Relaxed crystal structures

Mg2AuGa8 (P4/mmm), relaxed in r2SCAN:
{"group": "P4/mmm", "cell": {"a": 4.183, "c": 11.449}, "sites": [["Mg", "2g", 0, 0, 0.3268], ["Au", "1a", 0, 0, 0], ["Ga", "2e", 0, 0.5, 0.5], ["Ga", "2h", 0.5, 0.5, 0.3071], ["Ga", "4i", 0, 0.5, 0.1431]]}

Sr2CaGa8 (Immm), relaxed in r2SCAN:
{"group": "Immm", "cell": {"a": 4.498, "b": 4.32, "c": 25.609}, "sites": [["Ca", "2a", 0, 0, 0], ["Sr", "4j", 0.5, 0, 0.3535], ["Ga", "4j", 0.5, 0, 0.0938], ["Ga", "4i", 0, 0, 0.2493], ["Ga", "4j", 0.5, 0, 0.1927], ["Ga", "4i", 0, 0, 0.4524]]}

Sc2CuGa8 (P4/mmm), relaxed in r2SCAN:
{"group": "P4/mmm", "cell": {"a": 4.177, "c": 10.546}, "sites": [["Sc", "2g", 0, 0, 0.3135], ["Cu", "1a", 0, 0, 0], ["Ga", "2e", 0, 0.5, 0.5], ["Ga", "2h", 0.5, 0.5, 0.3067], ["Ga", "4i", 0, 0.5, 0.128]]}

Cu2AuGa8 (P4/mmm), relaxed in r2SCAN:
{"group": "P4/mmm", "cell": {"a": 5.811, "c": 5.657}, "sites": [["Au", "1c", 0.5, 0.5, 0], ["Cu", "2e", 0, 0.5, 0.5], ["Ga", "8r", 0.2304, 0.2304, 0.2476]]}

Sc2PdGa8 (P4/mmm), relaxed in r2SCAN:
{"group": "P4/mmm", "cell": {"a": 4.182, "c": 10.727}, "sites": [["Sc", "2g", 0, 0, 0.316], ["Pd", "1a", 0, 0, 0], ["Ga", "2e", 0, 0.5, 0.5], ["Ga", "2h", 0.5, 0.5, 0.3089], ["Ga", "4i", 0, 0.5, 0.1333]]}

Sc2ZnGa8 (P4/mmm), relaxed in r2SCAN:
{"group": "P4/mmm", "cell": {"a": 4.143, "c": 11.103}, "sites": [["Sc", "2g", 0, 0, 0.3202], ["Zn", "1a", 0, 0, 0], ["Ga", "2e", 0, 0.5, 0.5], ["Ga", "2h", 0.5, 0.5, 0.3138], ["Ga", "4i", 0, 0.5, 0.1358]]}

CaCu2Ga8 (I4/mmm), relaxed in r2SCAN:
{"group": "I4/mmm", "cell": {"a": 4.183, "c": 21.968}, "sites": [["Ca", "2a", 0, 0, 0], ["Cu", "4e", 0, 0, 0.1874], ["Ga", "4e", 0, 0, 0.4444], ["Ga", "8g", 0, 0.5, 0.1242], ["Ga", "4d", 0, 0.5, 0.25]]}

LaCu2Ga8 (I4/mmm), relaxed in r2SCAN:
{"group": "I4/mmm", "cell": {"a": 4.291, "c": 21.207}, "sites": [["La", "2a", 0, 0, 0], ["Cu", "4e", 0, 0, 0.1864], ["Ga", "4e", 0, 0, 0.4426], ["Ga", "8g", 0, 0.5, 0.1249], ["Ga", "4d", 0, 0.5, 0.25]]}

NaCu2Ga8 (I4/mmm), relaxed in r2SCAN:
{"group": "I4/mmm", "cell": {"a": 4.121, "c": 22.547}, "sites": [["Na", "2a", 0, 0, 0], ["Cu", "4e", 0, 0, 0.1878], ["Ga", "4e", 0, 0, 0.4453], ["Ga", "8g", 0, 0.5, 0.1242], ["Ga", "4d", 0, 0.5, 0.25]]}

CaAu2Ga8 (I4/mmm), relaxed in PBEsol:
{"group": "I4/mmm", "cell": {"a": 4.298, "c": 22.718}, "sites": [["Ca", "2a", 0, 0, 0], ["Au", "4e", 0, 0, 0.1844], ["Ga", "4e", 0, 0, 0.4463], ["Ga", "8g", 0, 0.5, 0.1176], ["Ga", "4d", 0, 0.5, 0.25]]}

SrCu2Ga8 (I4/mmm), relaxed in r2SCAN:
{"group": "I4/mmm", "cell": {"a": 4.284, "c": 21.591}, "sites": [["Sr", "2a", 0, 0, 0], ["Cu", "4e", 0, 0, 0.1879], ["Ga", "4e", 0, 0, 0.4421], ["Ga", "8g", 0, 0.5, 0.1258], ["Ga", "4d", 0, 0.5, 0.25]]}
